Relaxed structures from a DFT study of these cases:
- an O vacancy with added 2 F near the interface of amorphous HfO2 on amorphous InGaZnO4
- an O vacancy near the interface of amorphous HfO2 on amorphous InGaZnO4

They can include metastable forms and reference structures, such as a clean host or a free molecule. Learned potentials proposed many of the starting structures, and made any amorphous part.

A periodic cell (F2Ga20Hf40In20O159Zn20, charge +1, net moment 1 μB), relaxed in r2SCAN:
261
Lattice="11 0 0 0 11 0 0 0 26.3517" pbc="T T T"
O 7.892 1.026 0.06
O 6.061 8.37 0.116
In 1.731 9.284 0.261
O 4.392 5.677 0.437
O 5.198 0.065 0.465
Ga 0.856 4.331 0.719
O 3.448 8.239 0.671
In 9.536 2.147 0.907
O 10.344 5.566 0.851
Zn 5.222 2.008 0.998
O 0.215 7.926 1.131
O 7.628 9.77 1.54
Zn 6.972 7.479 1.609
O 7.177 5.417 1.685
In 4.843 9.551 1.822
In 1.869 1.029 1.898
In 9.692 9.534 1.867
O 0.735 10.275 1.859
O 0.745 2.833 1.985
O 1.829 5.362 1.988
Zn 7.258 0.589 2.058
O 3.646 2.142 2.189
Ga 8.992 5.506 2.228
In 3.641 6.578 2.198
O 6.62 2.418 2.333
O 8.785 7.449 2.299
Ga 0.666 6.773 2.507
O 9.224 3.662 2.641
O 9.243 0.867 2.67
O 5.349 7.736 2.791
O 3.196 10.438 2.82
Zn 2.939 3.76 2.894
Zn 6.185 4.199 2.903
O 2.002 7.829 3.146
O 5.839 10.854 3.396
O 4.496 4.874 3.462
O 10.455 5.928 3.642
Ga 1.621 9.617 3.588
Zn 4.217 0.926 3.705
Zn 8.148 2.43 3.824
In 0.094 3.838 3.791
O 10.322 9.286 3.938
O 1.219 0.614 4.097
O 7.649 5.994 4.491
In 9.11 7.601 4.52
In 10.188 0.373 4.605
O 1.984 3.986 4.583
In 5.767 7.184 4.759
Ga 6.83 10.372 4.838
O 6.771 3.264 4.989
O 3.653 6.805 4.981
O 7.278 8.644 5.001
O 8.168 0.658 5.243
O 10.191 2.635 5.202
O 3.727 1.735 5.379
In 3.643 4.784 5.548
O 2.065 9.447 5.451
Ga 7.266 4.809 5.838
Zn 5.432 2.151 6.019
In 2.008 0.642 6.094
Ga 2.981 8.01 6.143
O 5.964 0.083 6.321
O 5.641 5.581 6.306
O 9.904 7.545 6.481
O 10.95 10.761 6.521
O 4.744 8.467 6.719
Zn 0.372 8.831 6.765
Ga 10.614 3.083 6.941
Ga 7.733 0.968 7.085
O 8.355 4.899 7.32
O 0.066 4.795 7.422
O 1.794 7.479 7.433
Ga 4.864 10.141 7.463
O 0.974 1.939 7.624
O 3.257 4.475 7.569
Ga 9.751 6.122 7.589
O 6.447 2.246 7.662
Zn 5.57 6.949 7.704
O 3.143 10.774 7.724
O 9.18 2.179 7.764
Zn 1.734 5.631 8.065
O 8.46 10.633 8.139
In 10.391 0.455 8.476
O 7.22 7.226 8.67
In 7.745 3.514 8.839
O 0.586 9.629 8.898
O 5.759 10.399 9.024
Zn 2.021 2.312 9.161
Ga 4.2 4.527 9.229
O 4.485 6.457 9.209
In 7.559 9.151 9.233
O 10.239 6.718 9.335
Ga 2.38 10.056 9.264
Zn 5.505 1.386 9.383
O 3.916 2.645 9.536
O 6.078 4.491 9.902
O 2.371 5.424 10.046
O 3.627 8.94 9.991
Ga 10.896 8.362 10.075
O 7.175 1.991 10.218
O 2.171 0.517 10.348
O 9.03 4.031 10.425
O 10.056 0.995 10.507
In 6.3 6.574 10.532
Ga 3.143 7.158 10.478
O 9.259 9.051 10.61
O 1.113 2.854 10.828
Ga 9.642 5.718 10.788
O 1.397 7.907 11.06
O 6.475 8.727 11.054
Ga 4.934 9.81 11.092
O 5.157 0.634 11.288
In 8.167 0.565 11.297
Ga 1.723 4.424 11.544
Zn 0.684 0.44 11.585
In 3.498 1.797 11.586
Zn 6.834 3.305 11.681
O 8.175 6.414 11.653
O 4.501 6.751 11.815
In 10.122 2.919 11.857
O 3.509 3.892 11.933
O 0.002 5.168 11.889
In 8.661 8.459 12.592
O 0.206 9.847 12.559
O 8.074 2.154 12.774
Ga 4.383 5.212 12.79
O 4.245 9.429 12.791
O 6.111 4.538 12.948
Ga 1.089 8.28 12.961
O 7.968 10.466 12.986
O 10.903 1.512 13.16
O 2.71 1.02 13.324
O 10.428 7.392 13.323
O 2.068 6.682 13.417
O 1.387 3.917 13.525
Zn 7.579 5.832 13.516
Zn 5.564 8.325 13.499
F 9.735 4.229 13.885
O 7.244 7.676 13.862
Zn 10.379 10.725 13.993
Hf 0.348 5.646 14.054
Zn 3.366 10.351 14.211
Hf 1.47 2.144 14.441
Hf 7.472 0.985 14.519
O 4.231 5.467 14.6
O 1.908 8.845 14.726
O 5.703 2.238 14.822
O 7.596 4.796 15.123
Hf 5.717 4.237 15.313
Hf 3.046 7.122 15.254
O 9.018 10.845 15.327
O 4.75 8.229 15.353
O 0.721 0.287 15.516
O 8.466 2.272 15.71
O 6.176 10.893 15.709
O 1.691 5.663 15.797
O 10.229 5.91 15.762
O 2.848 2.59 15.88
O 0.11 2.765 15.916
Hf 9.231 4.17 16.126
O 3.463 10.784 16.097
Hf 4.64 1.412 16.469
F 5.855 5.978 16.521
Hf 10.02 1.121 16.553
Hf 5.874 9.149 16.733
Hf 1.364 9.724 16.706
O 7.546 8.158 16.979
O 5.222 3.533 17.085
O 2.447 7.843 17.146
O 10.827 8.243 17.089
Hf 0.577 6.373 17.374
Hf 1.772 3.313 17.509
O 10.892 4.341 17.628
O 8.259 4.753 17.772
O 10.508 10.605 17.821
O 5.791 1.249 18.117
O 5.145 7.715 18.149
Hf 9.109 8.845 18.146
O 9.334 2.025 18.264
Hf 6.877 6.236 18.266
O 3.398 2.236 18.361
O 2.26 10.279 18.367
O 2.096 5.156 18.536
O 5.176 9.884 18.596
O 8.011 10.483 18.617
O 0.956 1.996 18.717
Hf 5.194 3.115 19.147
Hf 3.441 8.553 19.09
Hf 9.848 3.79 19.281
O 10.575 6.14 19.29
O 8.199 7.328 19.28
O 5.724 5.211 19.469
Hf 9.692 0.464 19.656
Hf 2.533 0.862 19.727
O 1.622 7.801 19.738
Hf 6.381 0.256 19.88
O 10.03 9.093 19.972
O 6.859 2.459 20.169
O 4.569 1.26 20.431
O 8.515 4.787 20.371
Hf 1.376 5.794 20.351
O 0.519 0.227 20.673
O 0.371 4.077 20.724
O 4.209 7.583 20.712
O 2.99 9.946 20.654
O 9.656 2.265 20.77
O 4.175 3.806 20.791
Hf 9.28 6.606 20.936
O 8.176 0.177 21.009
Hf 0.75 9.169 21.117
O 2.264 2.043 21.417
O 6.028 9.889 21.49
Hf 4.626 5.68 21.585
Hf 7.607 3.519 21.747
O 0.138 7.011 21.765
Hf 0.369 2.258 21.896
O 7.992 7.782 21.905
O 2.517 5.886 21.988
O 6.499 5.2 22.176
Hf 4.138 2.324 22.334
Hf 4.186 9.193 22.292
Hf 7.946 9.737 22.433
O 2.096 8.658 22.632
O 10.128 9.525 22.604
O 8.915 5.449 22.771
O 4.03 0.208 22.855
O 6.192 2.44 22.868
O 5.101 7.348 23.105
O 4.154 4.284 23.21
O 8.745 2.821 23.293
O 0.596 0.814 23.464
O 0.43 3.401 23.536
Hf 7.225 6.671 23.535
Hf 1.533 6.928 23.459
O 8.528 0.053 24.044
O 7.245 8.715 24.123
O 3.276 2.116 24.318
Hf 9.68 4.394 24.376
Hf 10.419 10.401 24.421
O 3.99 9.24 24.515
O 6.128 0.289 24.562
Hf 7.314 1.972 24.591
O 0.084 5.998 24.585
O 2.958 6.313 24.707
Hf 4.129 0.221 24.879
O 5.897 5.787 24.877
O 0.615 8.602 24.91
Hf 1.208 2.048 25.01
Hf 3.991 4.319 25.179
O 8.516 6.305 25.167
Hf 4.596 7.385 25.32
O 8.223 3.587 25.629
O 5.564 3.038 25.729
Hf 7.269 9.995 25.791
O 10.811 0.78 25.95
O 10.737 3.307 25.925
Hf 10.152 7.247 25.867
O 9.298 9.216 25.924
O 2.248 3.681 26.019
O 2.385 0.353 26.114
Zn 6.809 4.773 26.265

A periodic cell (F2Ga20Hf40In20O159Zn20, charge +1, net moment 1 μB), relaxed in r2SCAN:
261
Lattice="11 0 0 0 11 0 0 0 26.3517" pbc="T T T"
O 7.864 1.067 0.066
O 6.03 8.441 0.122
In 1.699 9.331 0.24
O 4.31 5.756 0.446
O 5.149 0.12 0.486
Ga 0.848 4.361 0.703
O 3.417 8.3 0.692
In 9.523 2.211 0.876
O 10.381 5.635 0.921
Zn 5.222 2.061 0.983
O 0.194 7.986 1.106
Zn 6.968 7.519 1.594
O 7.633 9.8 1.555
O 7.177 5.455 1.654
In 4.832 9.588 1.839
In 1.869 1.06 1.905
In 9.693 9.556 1.878
O 0.72 10.319 1.861
O 0.703 2.843 1.953
O 1.825 5.361 2.005
Zn 7.262 0.625 2.071
O 3.642 2.175 2.193
In 3.607 6.628 2.24
O 6.601 2.45 2.341
Ga 8.974 5.547 2.268
O 8.773 7.483 2.332
Ga 0.625 6.776 2.458
O 9.216 3.703 2.643
O 9.229 0.929 2.683
Zn 6.173 4.242 2.828
O 5.346 7.761 2.795
O 3.191 10.464 2.842
Zn 2.951 3.802 2.89
O 1.956 7.836 3.136
O 5.85 10.878 3.41
O 4.517 4.896 3.466
Ga 1.609 9.63 3.591
Zn 4.226 0.964 3.708
O 10.457 5.953 3.666
Zn 8.146 2.459 3.809
In 0.102 3.859 3.784
O 10.331 9.309 3.949
O 1.229 0.621 4.116
O 7.672 5.972 4.486
In 9.128 7.61 4.548
In 10.201 0.397 4.616
O 1.998 3.985 4.587
In 5.782 7.155 4.749
Ga 6.84 10.36 4.844
O 6.816 3.218 5.048
O 3.658 6.788 4.969
O 7.28 8.627 5.009
O 10.232 2.643 5.212
O 8.194 0.616 5.272
O 3.755 1.743 5.406
O 2.086 9.433 5.453
In 3.662 4.763 5.563
Ga 7.297 4.79 5.845
In 2.042 0.621 6.102
Zn 5.469 2.12 6.056
Ga 2.998 7.99 6.142
O 5.985 0.053 6.343
O 5.665 5.568 6.303
O 9.918 7.531 6.514
O 10.982 10.737 6.536
O 4.761 8.425 6.736
Zn 0.398 8.807 6.776
Ga 10.664 3.068 6.955
Ga 7.776 0.933 7.103
O 8.392 4.867 7.329
O 1.821 7.451 7.438
O 0.107 4.777 7.457
Ga 4.894 10.099 7.478
O 1.024 1.915 7.645
O 3.31 4.46 7.6
Ga 9.781 6.099 7.62
O 6.492 2.196 7.707
Zn 5.595 6.916 7.724
O 3.175 10.745 7.736
O 9.233 2.144 7.771
Zn 1.781 5.608 8.1
O 8.496 10.613 8.185
In 10.441 0.426 8.482
O 7.275 7.174 8.661
In 7.808 3.469 8.859
O 0.627 9.592 8.94
O 5.794 10.335 9.044
Zn 2.106 2.256 9.169
In 7.617 9.092 9.236
Ga 4.264 4.473 9.266
O 4.571 6.394 9.267
Ga 2.427 9.996 9.268
Zn 5.586 1.345 9.415
O 10.296 6.681 9.374
O 3.987 2.596 9.559
O 3.675 8.851 9.942
O 6.154 4.424 9.953
O 2.445 5.381 10.096
Ga 10.952 8.32 10.123
O 7.263 1.937 10.258
O 2.273 0.441 10.393
O 9.127 3.973 10.412
O 10.139 0.943 10.524
In 6.394 6.503 10.543
Ga 3.22 7.103 10.536
O 9.304 9.022 10.64
O 1.229 2.798 10.843
Ga 9.716 5.656 10.823
Ga 4.988 9.761 11.027
O 1.452 7.834 11.117
O 6.525 8.661 11.05
In 8.248 0.486 11.313
O 5.241 0.574 11.296
Zn 0.754 0.345 11.567
In 3.586 1.725 11.633
Ga 1.822 4.362 11.588
Zn 6.956 3.246 11.733
O 8.243 6.349 11.67
In 10.228 2.84 11.837
O 0.063 5.063 11.928
O 4.591 6.652 11.891
O 3.622 3.825 11.97
In 8.701 8.407 12.619
O 0.254 9.778 12.572
O 4.223 9.314 12.668
O 8.262 2.1 12.776
Ga 4.514 5.102 12.874
Ga 1.109 8.189 13.007
O 8.054 10.429 13.036
O 6.253 4.453 13.054
O 0.126 1.479 13.154
O 10.462 7.296 13.341
Zn 5.519 8.128 13.356
O 2.945 0.989 13.469
O 1.487 3.874 13.534
O 2.08 6.581 13.528
Zn 7.67 5.784 13.6
O 7.252 7.628 13.834
F 9.58 4.341 13.892
Zn 10.546 10.734 14.017
Hf 0.352 5.527 14.097
Zn 3.308 10.135 14.111
Hf 7.64 0.956 14.548
Hf 1.623 2.126 14.487
O 5.798 2.149 14.675
O 4.305 5.311 14.696
O 1.875 8.777 14.743
O 4.737 8.02 15.191
Hf 3.032 6.982 15.341
Hf 5.769 4.07 15.403
O 7.486 4.998 15.396
O 9.228 10.922 15.353
O 0.914 0.297 15.56
O 8.608 2.325 15.691
O 0.243 2.87 15.822
O 10.229 5.887 15.79
O 6.386 10.882 15.832
O 1.692 5.45 15.914
O 3.11 2.57 15.972
O 3.816 10.41 15.988
Hf 4.688 1.142 16.23
Hf 9.185 4.213 16.255
Hf 10.241 1.224 16.595
Hf 5.649 9.096 16.668
Hf 1.18 9.615 16.755
O 7.341 8.069 16.967
F 6.167 2.592 17.051
O 2.228 7.786 17.101
O 10.627 8.211 17.119
O 5.385 4.8 17.248
Hf 0.486 6.383 17.427
Hf 1.859 3.546 17.462
O 10.869 4.301 17.705
O 4.857 7.457 17.803
O 10.498 10.591 17.808
O 8.237 4.71 17.927
Hf 6.594 6.316 18.113
O 4.564 1.191 18.227
O 1.261 1.807 18.22
Hf 8.919 8.789 18.156
O 2.314 10.23 18.225
O 9.438 2.042 18.263
O 7.926 10.506 18.549
O 1.986 5.427 18.559
O 5.238 9.761 18.606
O 3.286 3.196 18.844
Hf 5.216 3.499 18.927
Hf 3.473 8.527 19.021
O 8.032 7.27 19.25
O 10.443 6.149 19.328
Hf 2.77 0.947 19.397
Hf 9.739 3.828 19.365
Hf 9.607 0.432 19.623
O 5.701 5.476 19.692
O 1.565 7.905 19.725
Hf 6.278 0.105 19.813
O 6.704 2.321 19.844
O 9.895 9.089 19.952
Hf 1.262 5.874 20.379
O 3.073 10.056 20.533
O 0.455 0.236 20.592
O 0.418 4.028 20.63
O 8.477 4.726 20.624
O 4.617 1.115 20.674
O 9.704 2.195 20.723
O 4.189 7.653 20.686
O 8.068 0.187 20.951
O 4.869 3.699 21.001
Hf 9.14 6.662 20.959
Hf 0.678 9.22 21.051
O 2.334 2.065 21.208
O 5.971 9.913 21.474
Hf 7.084 3.502 21.599
Hf 4.639 5.81 21.669
O 0.073 7.07 21.745
Hf 0.434 2.168 21.754
O 7.842 7.874 21.871
O 2.497 5.941 21.952
Hf 4.111 9.244 22.241
O 6.486 5.292 22.334
Hf 4.045 2.333 22.393
Hf 7.899 9.807 22.429
O 2.042 8.731 22.545
O 10.045 9.574 22.575
O 3.966 0.234 22.855
O 6.053 2.309 22.923
O 8.962 5.808 22.913
O 8.453 3.068 23.118
O 5.041 7.418 23.089
O 4.035 4.327 23.224
O 0.646 0.797 23.419
O 0.304 3.332 23.436
Hf 1.479 7.009 23.45
Hf 7.236 6.775 23.607
O 8.53 0.188 24.004
O 7.258 8.8 24.143
Hf 9.652 4.379 24.224
O 3.234 2.118 24.343
Hf 10.4 10.445 24.382
O 3.905 9.283 24.518
O 6.107 0.284 24.586
Hf 7.293 2 24.551
O 0.059 6.017 24.575
O 2.907 6.397 24.687
Hf 4.106 0.239 24.91
O 5.844 5.872 24.904
O 0.601 8.63 24.863
Hf 1.167 2.092 24.973
Hf 3.986 4.383 25.204
O 8.419 6.377 25.336
Hf 4.531 7.446 25.354
O 8.264 3.576 25.583
O 5.559 3.097 25.715
Hf 7.271 10.045 25.819
O 10.771 0.849 25.892
O 10.73 3.397 25.874
Hf 10.131 7.259 25.859
O 9.303 9.274 25.903
O 2.238 3.717 25.997
O 2.348 0.386 26.125
Zn 6.924 4.869 26.188

A periodic cell (F2Ga20Hf40In20O159Zn20, charge +2), relaxed in r2SCAN:
261
Lattice="11 0 0 0 11 0 0 0 26.3517" pbc="T T T"
O 7.91 1.031 0.056
O 6.085 8.367 0.118
In 1.753 9.275 0.284
O 4.409 5.676 0.44
O 5.214 0.057 0.454
Ga 0.869 4.327 0.725
O 3.475 8.236 0.671
O 10.343 5.549 0.831
In 9.544 2.156 0.925
Zn 5.237 2.001 1.001
O 0.239 7.909 1.133
O 7.641 9.78 1.541
Zn 6.982 7.476 1.623
O 7.187 5.418 1.696
In 4.862 9.556 1.832
In 1.874 1.027 1.906
In 9.703 9.526 1.878
O 0.743 10.269 1.862
O 0.75 2.83 1.985
O 1.841 5.362 1.988
Zn 7.277 0.593 2.078
O 3.655 2.14 2.182
Ga 9.006 5.506 2.226
In 3.659 6.573 2.211
O 6.639 2.421 2.323
O 8.8 7.451 2.296
Ga 0.69 6.774 2.525
O 9.235 3.662 2.644
O 9.255 0.866 2.677
O 5.362 7.739 2.798
O 3.205 10.44 2.814
Zn 2.956 3.755 2.903
Zn 6.203 4.194 2.924
O 2.025 7.836 3.145
O 5.847 10.858 3.4
O 4.507 4.874 3.466
O 10.465 5.926 3.638
Ga 1.632 9.621 3.595
Zn 4.222 0.927 3.706
Zn 8.169 2.434 3.844
In 0.104 3.836 3.796
O 10.332 9.28 3.944
O 1.223 0.613 4.097
O 7.651 5.998 4.495
In 9.114 7.598 4.526
In 10.191 0.366 4.612
O 1.993 3.986 4.585
In 5.771 7.189 4.771
Ga 6.831 10.373 4.848
O 6.772 3.27 4.982
O 3.658 6.804 4.982
O 7.284 8.646 5.004
O 8.168 0.661 5.247
O 10.187 2.636 5.201
O 3.729 1.738 5.375
O 2.074 9.451 5.453
In 3.646 4.786 5.558
Ga 7.266 4.812 5.841
Zn 5.431 2.154 6.015
In 2.01 0.645 6.095
Ga 2.981 8.008 6.144
O 5.965 0.079 6.333
O 5.64 5.579 6.314
O 9.902 7.542 6.488
O 10.95 10.755 6.523
O 4.743 8.464 6.727
Zn 0.37 8.827 6.771
Ga 10.611 3.084 6.942
Ga 7.729 0.971 7.09
O 8.353 4.899 7.323
O 0.065 4.793 7.429
O 1.792 7.479 7.432
Ga 4.856 10.139 7.47
O 0.97 1.938 7.62
O 3.257 4.484 7.581
Ga 9.752 6.12 7.595
O 6.441 2.252 7.657
Zn 5.551 6.942 7.715
O 3.139 10.781 7.727
O 9.178 2.178 7.764
Zn 1.731 5.634 8.072
O 8.448 10.638 8.152
In 10.388 0.453 8.473
O 7.208 7.22 8.675
In 7.739 3.515 8.833
O 0.572 9.621 8.899
O 5.742 10.396 9.042
Zn 2.015 2.303 9.158
Ga 4.191 4.522 9.244
O 4.488 6.447 9.239
In 7.554 9.143 9.23
O 10.228 6.714 9.347
Ga 2.365 10.049 9.256
Zn 5.5 1.395 9.382
O 3.908 2.643 9.54
O 6.072 4.476 9.932
O 3.618 8.922 9.956
O 2.362 5.434 10.064
Ga 10.886 8.359 10.082
O 7.178 1.985 10.201
O 2.162 0.506 10.348
O 9.008 4.036 10.427
O 10.06 0.994 10.505
In 6.296 6.567 10.533
Ga 3.135 7.162 10.5
O 9.245 9.046 10.61
O 1.115 2.855 10.824
Ga 9.623 5.721 10.798
Ga 4.922 9.828 11.041
O 1.385 7.909 11.075
O 6.463 8.73 11.062
O 5.161 0.645 11.298
In 8.162 0.564 11.278
Zn 0.681 0.415 11.596
In 3.488 1.792 11.583
Ga 1.712 4.425 11.551
Zn 6.82 3.315 11.669
O 8.153 6.409 11.668
In 10.124 2.911 11.816
O 3.495 3.885 11.943
O 10.976 5.146 11.897
O 4.505 6.745 11.856
In 8.62 8.446 12.582
O 0.181 9.843 12.578
O 4.171 9.417 12.711
O 8.025 2.15 12.769
Ga 4.386 5.182 12.809
O 6.116 4.527 12.988
Ga 1.05 8.267 12.968
O 8.049 10.483 12.99
O 10.844 1.511 13.157
O 2.659 1.013 13.3
O 10.393 7.371 13.318
O 2.036 6.655 13.424
Zn 5.466 8.243 13.379
O 1.345 3.894 13.527
Zn 7.546 5.855 13.541
F 9.672 4.246 13.917
O 7.177 7.705 13.858
Zn 10.243 10.723 13.951
Hf 0.315 5.627 14.056
Zn 3.305 10.31 14.135
Hf 1.412 2.116 14.424
Hf 7.428 1.014 14.491
O 4.204 5.421 14.622
O 1.864 8.81 14.727
O 5.618 2.254 14.768
O 7.545 4.88 15.195
Hf 5.705 4.224 15.347
Hf 3.014 7.083 15.254
O 4.709 8.201 15.277
O 8.927 10.852 15.359
O 0.64 0.271 15.489
O 6.067 10.903 15.592
O 8.408 2.3 15.71
O 1.665 5.616 15.809
O 10.213 5.919 15.776
O 2.832 2.595 15.855
O 0.084 2.753 15.925
O 3.337 10.794 16.012
Hf 9.201 4.192 16.141
Hf 4.545 1.384 16.358
Hf 9.971 1.119 16.541
F 5.65 5.935 16.642
Hf 5.89 9.111 16.608
Hf 1.345 9.729 16.669
O 7.556 8.123 16.969
O 5.377 3.355 17.122
O 2.391 7.805 17.138
O 10.798 8.246 17.11
Hf 0.566 6.378 17.376
Hf 1.751 3.311 17.495
O 10.882 4.336 17.626
O 8.239 4.815 17.782
O 10.509 10.619 17.822
O 5.825 0.977 18.018
Hf 6.876 6.274 18.25
O 5.124 8.079 18.152
Hf 9.099 8.854 18.163
O 9.348 2.039 18.271
O 3.448 2.199 18.315
O 2.284 10.26 18.337
O 5.385 10.56 18.277
O 2.102 5.126 18.542
O 0.99 1.999 18.741
O 8.053 10.513 18.704
Hf 3.369 8.53 19.09
Hf 5.171 3.167 19.202
Hf 9.879 3.793 19.302
O 10.587 6.112 19.307
O 8.2 7.335 19.296
O 5.703 5.24 19.447
Hf 9.75 0.478 19.656
Hf 2.584 0.851 19.707
O 1.602 7.781 19.753
Hf 6.5 0.323 20.021
O 10.028 9.081 19.984
O 6.883 2.481 20.113
O 4.631 1.321 20.408
O 8.519 4.774 20.36
Hf 1.396 5.772 20.365
O 3.144 9.967 20.586
O 0.568 0.192 20.673
O 0.396 4.07 20.745
O 4.206 7.566 20.701
O 9.702 2.266 20.779
O 4.138 3.849 20.791
Hf 9.289 6.584 20.938
O 8.26 0.218 21.09
Hf 0.697 9.149 21.154
O 2.301 2.018 21.402
O 6.087 9.905 21.472
Hf 4.626 5.713 21.61
Hf 7.643 3.542 21.776
O 0.139 7.003 21.782
Hf 0.411 2.245 21.909
O 8.027 7.769 21.924
O 2.523 5.894 22.009
O 6.505 5.198 22.169
Hf 4.151 2.336 22.35
Hf 4.211 9.193 22.28
Hf 8.001 9.72 22.468
O 2.13 8.671 22.592
O 10.158 9.502 22.625
O 4.07 0.207 22.839
O 6.213 2.433 22.829
O 8.911 5.395 22.757
O 5.123 7.349 23.091
O 4.17 4.281 23.22
O 8.751 2.814 23.321
O 0.617 0.802 23.471
O 0.452 3.388 23.54
Hf 7.239 6.661 23.54
Hf 1.552 6.949 23.477
O 8.56 0.025 24.068
O 7.256 8.708 24.127
O 3.289 2.101 24.31
Hf 9.699 4.388 24.399
O 4.008 9.234 24.5
Hf 10.447 10.401 24.461
O 6.149 0.291 24.555
Hf 7.311 1.984 24.614
O 0.104 5.995 24.578
O 2.978 6.319 24.709
Hf 4.147 0.211 24.877
O 5.911 5.788 24.879
O 0.648 8.597 24.913
Hf 1.229 2.039 25.021
O 8.542 6.298 25.146
Hf 4.003 4.328 25.193
Hf 4.618 7.392 25.334
O 8.235 3.595 25.65
O 5.579 3.029 25.717
Hf 7.288 9.999 25.8
O 10.754 3.292 25.926
Hf 10.173 7.239 25.872
O 9.32 9.203 25.935
O 10.831 0.772 25.963
O 2.263 3.678 26.02
O 2.402 0.344 26.11
Zn 6.817 4.779 26.281
